Relaxed structures: amorphous SiO2/HfO2 with an oxide layer of 75% Na and 25% Ba

Each slab has the added oxide between SiO2 below and HfO2 above. Learned potentials melted, quenched and relaxed it. DFT then relaxed only its middle, for up to 12 steps.

A slab (Ba2Hf24Na6O101Si24), relaxed in r2SCAN:
157
Lattice="10.5 0 0 0 10.5 0 0 0 28" pbc="T T F"
O 8.869 8.301 5.007
O 10.175 5.834 5.128
O 0.759 0.532 5.264
O 0.396 3.266 5.31
O 6.502 7.397 5.254
O 6.655 10.052 5.257
O 6.299 2.237 5.393
O 8.28 4 5.408
O 0.887 8.255 5.569
Si 10.03 7.358 5.695
Si 7.415 8.677 5.651
Si 9.808 4.388 5.803
O 5.803 4.938 5.806
Si 6.811 3.659 6
Si 0.844 1.93 6.115
Si 6.358 0.833 6.238
Si 0.954 9.727 6.25
Si 6.037 6.415 6.449
O 2.39 1.992 6.678
O 2.43 9.941 6.918
O 4.859 0.7 6.954
O 7.738 0.859 7.137
O 4.779 7.23 7.091
O 10.222 1.77 7.315
O 9.678 7.114 7.258
O 7.6 8.695 7.294
O 10.159 9.803 7.272
Si 3.263 0.778 7.388
O 9.866 4.404 7.417
O 6.827 3.411 7.596
O 7.197 6.24 7.608
Si 9.21 0.554 7.784
Si 8.287 7.394 8.026
O 2.878 5.903 8.159
O 4.265 3.652 8.415
Si 3.914 7.117 8.434
O 2.914 8.37 8.678
Si 5.808 3.371 8.814
O 1.668 3.76 8.765
Si 0.084 4.135 8.896
O 3.282 0.818 8.982
Si 3.048 4.536 9.021
O 8.825 0.421 9.356
O 5.827 1.915 9.515
O 8.47 7.677 9.579
O 0.402 8.935 9.734
O 6.364 4.447 9.843
O 10.469 5.498 9.778
O 4.678 6.939 9.872
O 10.091 3.005 9.965
Si 1.959 8.465 9.966
Si 2.848 0.595 10.505
Si 9.591 8.393 10.507
O 1.379 1.214 10.616
O 3.4 4.836 10.616
O 1.851 7.009 10.607
Si 8.369 0.404 10.919
O 2.664 9.544 10.945
Si 5.627 1.623 11.088
Si 0.592 6.116 11.152
Si 0.218 2.163 11.252
Si 4.211 6.183 11.301
O 6.809 0.536 11.361
O 4.099 1.139 11.419
O 8.763 9.416 11.428
Si 6.553 4.378 11.451
O 10.025 7.297 11.598
O 9.316 1.41 11.733
O 8.03 4.605 11.885
O 5.878 2.956 11.964
O 5.621 5.613 11.958
Na 7.75 6.843 12.18
O 0.909 5.369 12.484
O 3.567 6.92 12.541
O 0.843 2.68 12.608
Na 2.659 4.062 12.948
Ba 9.456 4.073 13.764
O 8.815 6.522 14.084
Na 4.495 8.249 14.169
Ba 1.072 7.466 14.258
Na 2.47 1.298 14.509
O 2.813 3.447 15.128
O 2.67 9.401 15.136
O 6.326 8.312 15.55
Na 9.6 1.173 15.626
Hf 8.14 7.438 15.611
O 9.718 8.666 15.645
O 8.607 3.193 16.091
Na 6.444 4.098 16.828
Hf 2.605 4.061 16.883
O 0.894 5.397 16.935
O 8.293 5.829 16.933
O 4.358 5.11 17.048
O 4.564 0.124 17.08
O 0.904 0.201 17.06
O 8.295 0.258 17.12
O 0.842 2.855 17.1
Hf 2.727 9.502 17.065
Hf 9.733 4.038 17.395
Hf 5.983 9.084 17.445
O 4.12 8.042 17.53
O 1.305 8.143 17.587
O 7.96 8.359 17.552
Hf 9.847 9.268 17.621
O 6.228 2.396 18.286
O 3.018 2.577 18.296
Hf 1.003 1.47 18.618
Hf 4.607 6.288 18.618
Hf 4.578 1.359 18.682
Hf 7.912 1.363 18.659
Hf 0.881 6.524 18.686
O 9.546 2.573 18.789
Hf 7.943 6.696 18.773
O 6.123 7.684 18.887
O 9.771 7.754 19.01
O 2.704 0.093 19.073
O 6.336 5.248 19.139
O 9.734 5.253 19.137
O 2.69 5.566 19.12
O 6.272 10.445 19.131
O 9.871 0.08 19.204
O 1.002 1.197 20.798
O 4.505 1.192 20.797
O 8.01 1.196 20.801
O 1.005 6.448 20.81
O 4.507 6.443 20.806
O 8.013 6.445 20.805
O 1.008 3.92 21.005
O 4.505 3.916 20.995
O 8.01 3.919 21
O 1.009 9.167 20.997
O 4.51 9.165 20.992
O 8.013 9.168 20.995
Hf 2.758 5.034 21.293
Hf 6.257 5.033 21.286
Hf 9.759 5.037 21.294
Hf 2.76 10.282 21.277
Hf 6.261 10.283 21.281
Hf 9.761 10.287 21.283
Hf 1.007 2.445 22.388
Hf 4.506 2.445 22.383
Hf 8.008 2.447 22.387
Hf 1.01 7.701 22.392
Hf 4.511 7.699 22.387
Hf 8.012 7.699 22.388
O 2.755 1.152 22.748
O 6.257 1.152 22.753
O 9.757 1.154 22.758
O 2.759 3.593 22.82
O 6.254 3.594 22.81
O 9.757 3.596 22.82
O 2.76 6.406 22.764
O 6.263 6.403 22.758
O 9.759 6.407 22.768
O 2.763 8.848 22.811
O 6.261 8.845 22.809
O 9.761 8.85 22.815

A slab (Ba2Hf24Na6O101Si24), relaxed in r2SCAN:
157
Lattice="10.5 0 0 0 10.5 0 0 0 29" pbc="T T F"
O 4.819 0.511 5.474
O 2.461 5.691 5.638
O 5.513 8.206 5.626
O 1.726 8.403 5.741
O 7.354 10.024 5.742
O 10.147 10.12 5.714
O 2.208 0.648 5.802
O 3.628 3.132 5.828
O 5.112 5.533 5.815
O 7.657 6.452 5.779
O 10.402 6.494 6.008
Si 5.764 9.775 6.07
Si 3.611 1.467 6.151
Si 3.704 4.766 6.241
Si 6.106 6.777 6.218
Si 1.202 9.896 6.221
Si 1.471 6.856 6.276
Si 8.765 9.824 6.559
Si 8.962 6.721 6.75
O 8.879 8.307 7.155
O 8.666 0.412 7.749
O 5.441 9.821 7.677
O 3.866 1.414 7.751
O 6.324 6.992 7.824
O 1.096 9.805 7.825
O 8.414 3.063 7.896
O 3.632 4.993 7.861
O 1.766 6.825 7.885
O 8.94 5.704 8.03
Si 7.987 1.631 8.545
Si 5.03 0.634 8.568
O 6.371 1.542 8.618
Si 3.048 6.274 8.706
Si 8.961 4.293 8.826
O 4.09 7.516 8.904
O 0.515 1.414 9.165
O 0.04 3.918 9.187
Si 5.627 7.092 9.231
Si 0.908 10.356 9.335
O 5.581 5.546 9.745
Si 0.785 2.765 9.986
O 4.76 0.277 10.133
O 8.408 1.519 10.107
O 2.389 3.003 10.105
O 2.295 10.361 10.127
O 2.513 5.837 10.187
O 10.353 9.534 10.23
O 8.296 4.094 10.322
O 6.416 7.953 10.321
Si 3.472 0.134 11.183
Si 8.722 2.712 11.177
O 4.94 3.671 11.341
Si 5.555 5.205 11.313
O 10.397 2.738 11.397
Si 3.384 3.097 11.404
O 8.797 7.864 11.399
Si 7.236 7.543 11.723
Si 9.752 9.162 11.71
Na 6.798 0.151 11.837
Si 2.778 5.735 11.776
O 3.418 1.605 11.958
O 6.876 5.902 11.972
O 4.354 6.079 12.026
O 2.576 4.198 12.309
O 3.491 9.626 12.365
O 9.086 10.421 12.452
O 8.002 2.454 12.552
O 1.967 6.67 12.738
O 0.429 8.672 12.735
O 6.732 8.467 12.885
Na 10.334 4.188 13.428
Si 0.728 7.311 13.602
O 10.018 6.327 13.802
Ba 4.46 8.03 13.907
Hf 8.863 1.212 14.168
Na 1.625 10.098 14.241
O 9.42 2.85 14.932
O 7.177 0.803 15.041
O 1.373 7.811 15.015
O 10.017 0.051 15.427
Na 6.419 2.946 15.676
Ba 8.669 7.312 15.805
O 6.167 8.288 15.797
O 3.747 6.859 16.03
O 4.467 0.109 16.082
O 4.204 3.22 16.47
Hf 6.42 10.108 16.486
Hf 1.904 7.046 16.881
Na 10.08 3.406 16.991
O 0.037 6.183 17.309
O 6.904 6.229 17.327
Hf 10.173 0.134 17.39
O 1.141 1.591 17.438
O 2.323 5.081 17.415
Hf 5.145 7.261 17.381
Hf 4.13 1.395 17.498
Si 3.671 4.23 17.641
O 0.955 8.99 17.602
O 8.29 9.495 17.61
O 6.112 1.502 17.72
O 4.79 5.256 18.241
O 5.728 9.08 18.168
O 9.012 1.559 18.283
O 3.226 7.775 18.366
O 3.329 3.035 18.767
O 8.637 4.377 18.767
O 3.145 0.346 18.94
Hf 6.982 5.421 19.179
Hf 10.149 5.718 19.181
Hf 1.621 2.036 19.314
Hf 7.384 1.956 19.303
Hf 7.337 8.758 19.346
Hf 2.037 9.116 19.314
O 8.579 6.997 19.428
O 0.681 0.189 19.788
O 6.266 3.604 19.829
O 0.67 3.77 19.765
Na 3.365 5.996 19.82
O 0.934 7.246 19.833
O 5.998 7.193 19.813
O 6.756 0.178 19.911
O 2.12 1.953 21.459
O 7.373 1.953 21.477
O 2.116 5.452 21.459
O 7.368 5.457 21.477
O 2.122 8.966 21.46
O 7.377 8.963 21.477
O 4.847 1.955 21.669
O 10.091 1.953 21.664
O 4.842 5.457 21.663
O 10.088 5.452 21.66
O 4.848 8.958 21.669
O 10.094 8.955 21.665
Hf 0.708 0.205 21.946
Hf 0.704 3.703 21.943
Hf 0.703 7.204 21.942
Hf 5.962 0.206 21.963
Hf 5.958 3.706 21.959
Hf 5.957 7.206 21.96
Hf 3.367 1.954 23.05
Hf 3.366 5.455 23.047
Hf 3.37 8.958 23.048
Hf 8.625 1.951 23.06
Hf 8.622 5.451 23.059
Hf 8.627 8.953 23.06
O 2.077 0.21 23.421
O 7.331 0.205 23.439
O 2.073 3.706 23.416
O 7.327 3.704 23.433
O 2.074 7.207 23.411
O 7.327 7.206 23.433
O 4.517 0.205 23.482
O 9.774 0.202 23.48
O 4.513 3.708 23.477
O 9.77 3.702 23.478
O 4.512 7.205 23.479
O 9.77 7.199 23.475

A slab (Ba2Hf24Na6O101Si24), relaxed in r2SCAN:
157
Lattice="10.5 0 0 0 10.5 0 0 0 29" pbc="T T F"
O 3.032 5.545 5.491
O 1.016 7.548 5.526
O 3.666 2.724 5.568
O 10.329 9.98 5.716
O 8.821 7.913 5.792
O 6.169 8.656 5.916
O 4.324 0.111 5.952
O 1.853 0.997 6.099
O 9.912 2.078 6.212
O 6.963 6.157 6.156
Si 2.386 6.914 6.173
O 3.54 8.05 6.154
Si 10.304 8.427 6.194
Si 3.625 4.202 6.257
Si 3.38 1.358 6.419
Si 0.332 0.782 6.535
Si 7.364 7.682 6.46
Si 4.714 9.126 6.497
O 7.902 3.769 6.644
O 5.187 4.408 6.625
O 10.488 4.592 6.936
Si 6.7 4.818 7.002
Si 9.413 3.357 7.08
O 2.556 3.998 7.481
O 1.871 6.428 7.657
O 10.494 8.426 7.824
Si 1.29 4.928 7.893
O 3.558 1.579 8.026
O 0.295 0.471 8.138
O 7.48 7.823 8.059
O 4.841 9.188 8.098
O 9.469 2.91 8.64
O 6.757 5.049 8.613
Si 10.331 9.633 8.914
O 4.723 3.605 9.24
Si 4.113 2.084 9.435
O 0.865 4.726 9.396
O 8.791 9.61 9.409
Si 7.668 8.446 9.51
Si 4.923 9.714 9.668
O 5.131 0.853 9.807
Si 10.156 3.724 9.932
Si 6.002 4.393 9.92
O 6.332 9.024 10.154
O 0.709 9.425 10.275
O 2.931 2.063 10.52
O 7.008 3.192 10.499
Ba 2.918 6.561 10.547
O 8.021 7.215 10.491
O 3.807 9.11 10.599
O 9.246 4.853 10.679
O 0.398 2.701 10.912
O 5.468 5.442 10.972
Si 9.067 6.327 11.329
O 10.403 7.257 11.382
O 7.364 0.61 11.537
Si 1.926 2.833 11.592
O 2.373 4.363 11.74
Si 0.298 8.816 11.748
Si 7.18 2.242 11.781
Na 5.768 7.474 11.932
Na 3.021 0.019 12.338
O 9.65 9.826 12.387
O 8.702 2.192 12.638
Si 8.498 0.449 12.734
O 1.584 8.607 12.687
O 8.488 6.222 12.81
O 3.702 6.888 12.947
O 2.059 2.062 12.982
O 6.174 2.635 12.965
Ba 4.007 4.254 13.628
Si 2.732 7.886 13.769
O 7.851 0.424 14.195
Si 8.848 5.746 14.337
O 10.378 5.141 14.433
O 3.432 9.134 14.43
Na 0.475 2.777 14.452
O 7.736 4.589 14.588
Hf 7.543 2.509 14.688
O 1.887 6.891 14.816
Na 4.947 0.012 15.318
O 8.788 7.062 15.26
Si 1.091 5.608 15.48
O 2.021 4.284 15.694
O 5.911 2.454 15.772
O 9.132 2.467 15.866
Na 6.234 5.711 15.963
O 0.399 6.203 16.837
Na 2.551 8.135 16.892
Hf 9.241 7.771 17.125
O 4.183 4.312 17.337
O 4.549 6.902 17.254
O 0.269 9.091 17.262
O 4.473 9.645 17.338
O 7.351 6.869 17.439
O 7.691 9.319 17.427
O 7.541 4.273 17.459
Hf 2.497 3.098 17.696
Hf 5.824 3.079 17.73
Hf 9.126 2.905 17.813
O 0.533 3.685 17.787
Hf 5.882 8.206 17.944
O 2.006 1.127 18.043
O 7.261 1.81 18.32
O 4.291 1.986 18.395
O 9.643 1.175 18.651
Hf 0.612 10.261 18.808
Hf 3.909 0.12 18.922
Hf 0.607 5.472 18.913
Hf 4.106 5.735 18.906
O 2.273 6.543 18.871
O 9.435 6.671 18.855
Hf 7.854 0.044 19.01
Hf 7.574 5.613 19.043
O 2.461 4.073 19.411
O 5.856 4.282 19.44
O 9.215 4.206 19.484
O 5.825 6.88 19.478
O 9.384 9.326 19.546
O 2.37 9.434 19.472
O 5.884 9.706 19.457
O 0.608 0.133 21.121
O 4.115 0.135 21.116
O 7.618 0.129 21.125
O 0.605 5.381 21.121
O 4.114 5.38 21.117
O 7.61 5.38 21.121
O 0.609 2.856 21.31
O 4.112 2.859 21.311
O 7.609 2.852 21.31
O 0.613 8.108 21.313
O 4.117 8.11 21.301
O 7.619 8.105 21.313
Hf 2.359 3.976 21.603
Hf 5.863 3.977 21.605
Hf 9.358 3.975 21.603
Hf 2.366 9.228 21.599
Hf 5.869 9.228 21.599
Hf 9.365 9.228 21.61
Hf 0.611 1.392 22.702
Hf 4.113 1.393 22.7
Hf 7.611 1.391 22.706
Hf 0.61 6.642 22.702
Hf 4.112 6.645 22.695
Hf 7.612 6.64 22.703
O 2.367 0.104 23.067
O 5.863 0.104 23.069
O 9.366 0.103 23.082
O 2.36 2.545 23.13
O 5.861 2.545 23.134
O 9.359 2.543 23.131
O 2.36 5.356 23.067
O 5.863 5.354 23.073
O 9.36 5.351 23.073
O 2.366 7.795 23.124
O 5.861 7.796 23.125
O 9.363 7.793 23.138

A slab (Ba2Hf24Na6O101Si24), relaxed in r2SCAN:
157
Lattice="10.5 0 0 0 10.5 0 0 0 29" pbc="T T F"
O 9.397 2.346 5.414
O 0.727 4.237 5.447
O 8.346 4.826 5.421
Si 9.644 3.925 5.815
O 1.41 1.772 5.883
O 10.32 10.194 5.904
O 6.551 6.678 6.027
O 3.377 3.662 6.091
Si 10.37 1.303 6.2
Si 1.814 3.294 6.294
O 2.364 9.515 6.408
Si 7.235 5.285 6.537
O 4.699 8.564 6.632
O 6.019 4.172 6.682
Si 0.819 9.331 6.859
O 4.219 6.012 6.952
Si 5.361 7.169 7.019
Si 4.443 4.417 7.075
O 0.429 7.787 7.188
O 9.6 4.135 7.402
Si 3.451 9.07 7.537
O 9.992 1.498 7.781
O 1.483 3.366 7.892
O 7.773 5.666 8.047
O 2.749 7.837 8.374
O 0.869 9.965 8.359
Si 0.24 4.218 8.521
Si 1.226 7.245 8.536
O 5.928 7.349 8.547
O 4.053 10.207 8.54
O 4.112 3.984 8.599
O 0.948 5.666 8.632
Si 10.428 0.563 9.034
Si 7.147 6.525 9.264
O 9.028 10.47 9.63
O 0.634 7.935 9.846
Si 4.777 0.256 9.94
O 10.234 3.68 9.946
Si 3.733 3.309 10.029
O 8.32 7.375 9.978
O 6.431 0.313 10.06
O 4.325 1.809 10.078
O 0.764 1.215 10.202
O 2.19 3.287 10.477
O 6.417 5.725 10.463
Na 3.942 6.678 10.715
Si 7.895 0.12 10.78
Si 0.753 2.702 10.789
O 4.227 4.362 11.142
O 4.28 9.796 11.152
Si 1.074 7.833 11.424
Si 8.524 7.82 11.549
O 1.902 6.523 11.649
O 7.816 9.268 11.69
O 8.451 1.262 11.831
O 1.845 9.223 11.813
Si 6.752 5.51 12.069
O 10.035 7.74 12.073
O 0.21 2.659 12.277
O 7.541 4.15 12.269
Na 0.024 5.214 12.39
O 7.633 6.826 12.491
Si 3.237 9.734 12.457
Si 4.247 4.381 12.797
Si 9.813 1.402 12.947
O 5.348 5.598 12.903
O 4.972 2.921 13.012
O 3.32 0.772 13.08
O 0.184 0.209 13.392
Hf 7.219 2.56 13.501
O 6.035 0.795 13.639
O 2.868 4.411 13.577
O 3.764 8.764 13.612
Si 4.592 1.51 13.839
Na 6.117 8.908 13.923
O 9.022 2.102 14.168
O 0.314 4.64 14.433
Si 1.815 4.995 14.797
O 2.115 6.567 14.923
O 6.875 3.475 15.066
O 4.242 1.956 15.316
Ba 1.598 1.588 15.402
Hf 3.286 8.004 15.523
O 4.842 5.229 15.764
O 5.223 8.088 15.887
O 2.142 4.184 16.177
O 2.273 9.437 16.345
Ba 9.036 4.628 16.514
Hf 5.427 3.44 16.576
Hf 5.577 6.454 17.15
Na 9.014 10.03 17.116
Na 5.285 10.361 17.323
O 6.524 1.9 17.403
O 6.631 4.741 17.502
O 0.295 1.134 17.638
O 3.511 6.75 17.6
O 7.351 7.342 17.613
O 3.276 0.899 17.82
O 0.486 5.889 17.859
Hf 2.273 4.987 18.059
O 4.09 3.723 18.195
O 10.469 8.85 18.169
Hf 1.628 10.14 18.203
O 7.443 10.026 18.697
O 8.816 3.125 18.773
O 5.188 8.773 18.892
O 1.696 3.404 19.111
Hf 7.294 1.474 19.168
Hf 3.526 2.123 19.31
Hf 10.496 2.228 19.346
Hf 0.284 7.306 19.297
Hf 7.105 8.155 19.352
Na 7.45 4.87 19.5
Hf 3.768 7.607 19.507
O 2.117 8.713 19.494
O 5.55 6.429 19.777
O 1.82 0.965 19.903
O 5.385 1.32 19.879
O 2.115 6.165 19.864
O 8.912 6.74 19.864
O 9.126 0.902 19.987
O 0.213 2.333 21.528
O 3.719 2.329 21.526
O 7.219 2.33 21.527
O 0.212 7.584 21.54
O 3.718 7.58 21.538
O 7.22 7.582 21.539
O 0.221 5.057 21.734
O 3.721 5.055 21.73
O 7.223 5.056 21.731
O 0.22 10.304 21.726
O 3.72 10.302 21.723
O 7.221 10.302 21.726
Hf 1.97 0.918 22.009
Hf 5.472 0.917 22.009
Hf 8.97 0.92 22.012
Hf 1.971 6.17 22.023
Hf 5.473 6.169 22.023
Hf 8.97 6.173 22.026
Hf 0.221 3.581 23.115
Hf 3.721 3.58 23.112
Hf 7.222 3.579 23.114
Hf 0.22 8.837 23.122
Hf 3.721 8.835 23.118
Hf 7.221 8.835 23.121
O 1.97 2.287 23.48
O 5.471 2.286 23.481
O 8.969 2.287 23.486
O 1.974 4.728 23.546
O 5.471 4.726 23.545
O 8.972 4.728 23.547
O 1.968 7.541 23.493
O 5.47 7.54 23.495
O 8.968 7.541 23.501
O 1.972 9.982 23.54
O 5.47 9.982 23.541
O 8.971 9.984 23.543

A slab (Ba2Hf24Na6O101Si24), relaxed in r2SCAN:
157
Lattice="10.5 0 0 0 10.5 0 0 0 28" pbc="T T F"
O 9.19 0.723 5.033
O 6.332 1.3 5.012
O 3.861 0.31 5.175
O 1.359 10.039 5.258
O 3.289 8.157 5.439
O 3.444 5.372 5.591
Si 7.74 1.018 5.786
Si 2.856 9.693 5.821
Si 10.483 0.13 5.904
Si 4.929 1.329 5.866
O 4.402 2.863 5.946
Si 3.821 6.833 6.218
O 5.456 6.79 6.235
Si 3.469 4.04 6.541
O 7.414 4.981 6.505
O 1.947 3.514 6.591
O 8.003 7.577 6.601
O 7.447 10.14 6.568
O 9.841 3.925 6.739
O 0.426 1.409 6.774
O 7.867 2.301 6.773
O 9.927 9.384 6.777
Si 6.879 6.454 6.93
Si 0.567 2.962 7.165
Si 8.284 3.799 7.201
Si 8.409 9.022 7.206
O 5.157 0.792 7.399
O 3.045 9.826 7.452
O 3.082 6.84 7.696
Na 0.727 7.221 7.933
O 3.98 4.497 8.046
O 5.314 8.679 8.219
Si 4.472 10.071 8.225
O 6.716 6.516 8.549
O 9.472 6.221 8.725
O 0.556 2.949 8.783
O 8.104 3.951 8.792
O 8.279 9.181 8.798
Si 3.416 5.698 9.111
Si 5.753 7.582 9.328
O 1.81 5.858 9.531
Si 8.638 5.316 9.682
O 4.217 10.388 9.763
O 4.48 6.768 9.855
Na 6.019 3.931 10.092
O 7.456 0.576 10.319
Si 7.759 9.491 10.258
Si 0.265 2.995 10.367
O 3.715 4.591 10.476
O 6.509 8.429 10.515
O 10.18 4.578 10.604
Si 0.829 5.84 10.807
O 9.675 1.954 10.945
O 7.716 5.706 10.901
O 4.235 2.147 10.995
O 0.136 7.279 10.956
O 1.682 2.923 11.146
Si 4.162 0.55 11.227
O 8.909 9.195 11.31
Si 8.08 1.67 11.394
Si 3.245 3.375 11.398
O 7.272 2.984 11.594
O 2.706 0.211 11.84
O 5.376 0.022 12.143
Si 9.966 8.245 12.067
O 1.487 5.488 12.212
O 0.63 9.237 12.629
O 7.93 0.837 12.852
O 3.571 3.631 13.002
Ba 6.605 6.939 13.061
Si 1.789 10.269 13.084
O 9.229 7.552 13.288
Si 6.441 0.257 13.38
O 0.93 1.003 13.742
Na 10.073 5.572 13.736
Na 7.59 3.192 13.818
Hf 2.556 5.391 13.921
O 3.826 6.852 13.94
O 6.743 9.402 14.154
O 2.725 9.584 14.176
O 5.797 1.441 14.282
O 0.789 3.587 14.632
Hf 4.533 2.874 14.841
Si 1.295 2.072 14.938
O 1.43 6.56 15.011
O 8.782 4.586 15.131
Ba 9.447 9.567 15.058
O 6.057 4.15 15.21
O 2.841 1.858 15.287
Hf 2.778 8.031 15.357
O 3.387 4.497 15.53
O 0.335 1.727 16.267
Hf 9.848 3.692 16.371
Na 6.17 9.361 16.399
O 1.256 8.863 16.52
O 4.314 8.099 16.63
O 8.127 8.301 16.709
O 8.138 2.525 16.82
O 4.772 2.684 16.982
Hf 6.704 4.148 17.096
O 1.19 3.915 17.434
Hf 3.262 4.365 17.479
O 8.247 5.362 17.698
O 5.194 5.326 17.802
O 2.759 6.082 18.145
O 2.604 0.533 18.237
O 6.296 0.453 18.201
Hf 8.179 7.297 18.297
O 10.23 0.362 18.443
Hf 1.056 1.984 18.367
Hf 4.432 7.204 18.39
Hf 1.147 9.323 18.366
Hf 4.525 1.379 18.495
Hf 8.06 1.486 18.532
Na 0.673 5.764 18.801
O 6.572 2.932 18.924
O 9.771 2.888 18.912
O 6.348 7.943 18.914
O 10.007 8.083 18.918
O 3.007 2.929 18.971
O 2.902 8.478 19.035
O 1.143 1.704 20.593
O 4.64 1.705 20.594
O 8.142 1.705 20.594
O 1.144 6.955 20.597
O 4.641 6.954 20.598
O 8.139 6.956 20.598
O 1.141 4.226 20.785
O 4.641 4.227 20.79
O 8.142 4.227 20.788
O 1.141 9.476 20.788
O 4.644 9.479 20.787
O 8.14 9.476 20.791
Hf 2.891 3.109 21.078
Hf 6.391 3.11 21.078
Hf 9.891 3.109 21.078
Hf 2.892 8.359 21.081
Hf 6.39 8.358 21.084
Hf 9.891 8.359 21.082
Hf 1.142 0.443 22.174
Hf 4.643 0.443 22.176
Hf 8.142 0.442 22.177
Hf 1.142 5.692 22.176
Hf 4.641 5.693 22.179
Hf 8.142 5.693 22.177
O 6.392 1.727 22.546
O 9.891 1.729 22.547
O 2.89 1.733 22.551
O 2.889 4.541 22.605
O 6.392 4.537 22.607
O 9.892 4.539 22.605
O 2.891 6.983 22.553
O 6.388 6.978 22.553
O 9.892 6.98 22.551
O 2.893 9.793 22.604
O 6.391 9.787 22.612
O 9.892 9.789 22.609

A slab (Ba2Hf24Na6O101Si24), relaxed in r2SCAN:
157
Lattice="10.5 0 0 0 10.5 0 0 0 29" pbc="T T F"
O 3.067 4.83 5.485
O 5.625 4.54 5.605
O 4.667 7.1 5.553
O 2.52 8.545 5.68
O 5.421 1.825 5.866
O 1.335 2.779 5.895
O 0.708 10.421 5.937
Si 4.436 5.567 5.999
O 0.04 7.7 6.015
O 4.965 9.688 5.998
O 9.241 5.176 6.125
Si 4.02 8.399 6.289
O 3.071 0.876 6.386
O 7.597 3.036 6.364
Si 1.106 8.886 6.398
Si 1.522 1.25 6.5
Si 5.995 3.208 6.47
Si 2.011 4.146 6.527
Si 4.64 0.647 6.631
Si 10.241 6.297 6.793
O 1.077 5.396 6.981
Si 8.636 4.002 7.095
O 4.352 5.691 7.62
O 9.753 3.099 7.836
O 2.792 3.655 7.88
O 3.855 8.33 7.919
O 1.115 1.322 8.045
O 5.402 3.393 7.994
O 1.316 8.785 8.024
O 5.012 0.699 8.216
O 9.558 6.74 8.212
O 7.817 4.798 8.251
Si 4.153 4.334 8.479
Si 10.461 2.067 8.854
Si 2.661 8.774 8.941
Si 8.626 5.834 9.181
Na 9.576 9.548 9.202
O 9.329 1.185 9.492
Na 1.468 5.164 9.557
O 3.124 10.13 9.668
Si 4.61 0.316 9.752
O 0.668 2.986 10.009
O 3.884 4.571 10.016
O 7.62 6.779 9.987
O 2.533 7.572 10.045
O 9.726 5.243 10.174
O 5.72 9.853 10.444
O 4.423 1.721 10.548
O 0.378 9.425 11.066
O 8.233 9.459 11.23
O 5.957 5.326 11.281
Si 4.457 4.888 11.54
Si 7.137 6.387 11.523
Si 0.773 2.945 11.64
O 1.085 6.119 11.648
Ba 7.854 2.087 11.705
Si 2.344 7.142 11.659
O 2.358 3.224 11.803
Si 9.917 5.683 11.792
Si 6.657 9.359 11.753
Si 3.655 2.236 11.924
Si 9.635 8.94 11.955
O 3.58 6.118 12.076
O 9.573 7.325 12.149
O 6.493 7.758 12.1
O 8.255 5.419 12.207
O 10.374 4.115 12.346
O 0.434 1.564 12.363
O 4.653 3.479 12.384
O 2.31 8.393 12.649
O 3.225 0.924 12.714
Hf 1.425 10.258 12.877
O 6.432 10.342 12.962
O 9.916 9.602 13.403
O 8.176 2.301 14.023
Na 4.471 10.171 14.313
Na 0.067 7.709 14.536
Na 8.029 0.014 14.782
O 1.661 10.389 14.793
Ba 0.724 2.633 15.075
O 7.346 4.587 15.25
Si 7.731 2.979 15.407
O 8.875 6.841 15.644
O 3.612 8.627 15.776
O 6.201 6.926 15.931
O 6.362 2.291 15.977
Si 7.522 6.018 16.027
Na 4.648 4.091 16.052
O 2.807 2.797 16.196
O 9.009 2.716 16.395
O 0.542 8.326 16.648
Hf 2.03 9.518 16.686
Hf 4.713 7.657 17.152
O 0.915 1.038 17.444
O 0.617 5.59 17.534
Hf 9.745 6.992 17.542
O 7.784 0.396 17.609
O 4.252 0.54 17.551
O 7.946 5.67 17.583
O 4.186 5.84 17.591
Hf 6.074 1.652 17.887
Hf 2.783 2.005 17.976
Hf 9.467 1.71 18.192
O 4.709 3.073 18.341
O 3.082 8.646 18.266
O 5.813 8.696 18.536
O 7.475 2.826 18.693
O 8.875 8.331 18.676
O 9.893 3.379 19.132
O 2.363 3.537 19.135
Hf 0.841 4.828 19.337
Hf 4.137 4.801 19.293
Hf 7.714 9.702 19.291
Hf 7.902 4.639 19.357
Hf 4.189 9.903 19.368
O 5.971 0.549 19.728
O 2.761 0.725 19.732
O 9.527 5.901 19.739
O 9.238 0.546 19.767
O 6.061 5.464 19.768
O 2.526 5.939 19.863
O 7.765 9.869 21.45
O 0.766 4.62 21.453
O 4.263 4.618 21.454
O 7.763 4.619 21.452
O 0.765 9.87 21.451
O 4.264 9.868 21.452
O 0.766 1.897 21.646
O 4.266 1.896 21.647
O 7.765 1.896 21.645
O 0.766 7.146 21.646
O 4.265 7.145 21.649
O 7.766 7.146 21.645
Hf 2.515 0.783 21.936
Hf 6.015 0.783 21.935
Hf 9.516 0.784 21.934
Hf 2.514 6.032 21.938
Hf 6.015 6.032 21.938
Hf 9.516 6.033 21.937
Hf 0.766 3.368 23.035
Hf 4.266 3.368 23.037
Hf 7.765 3.368 23.036
Hf 0.766 8.62 23.036
Hf 4.266 8.618 23.037
Hf 7.766 8.619 23.033
O 2.513 4.663 23.413
O 6.015 4.664 23.412
O 9.515 4.662 23.409
O 2.513 9.914 23.41
O 6.016 9.914 23.409
O 9.514 9.913 23.407
O 2.516 2.221 23.46
O 6.015 2.223 23.46
O 9.515 2.221 23.459
O 2.515 7.472 23.462
O 6.017 7.474 23.459
O 9.515 7.472 23.461
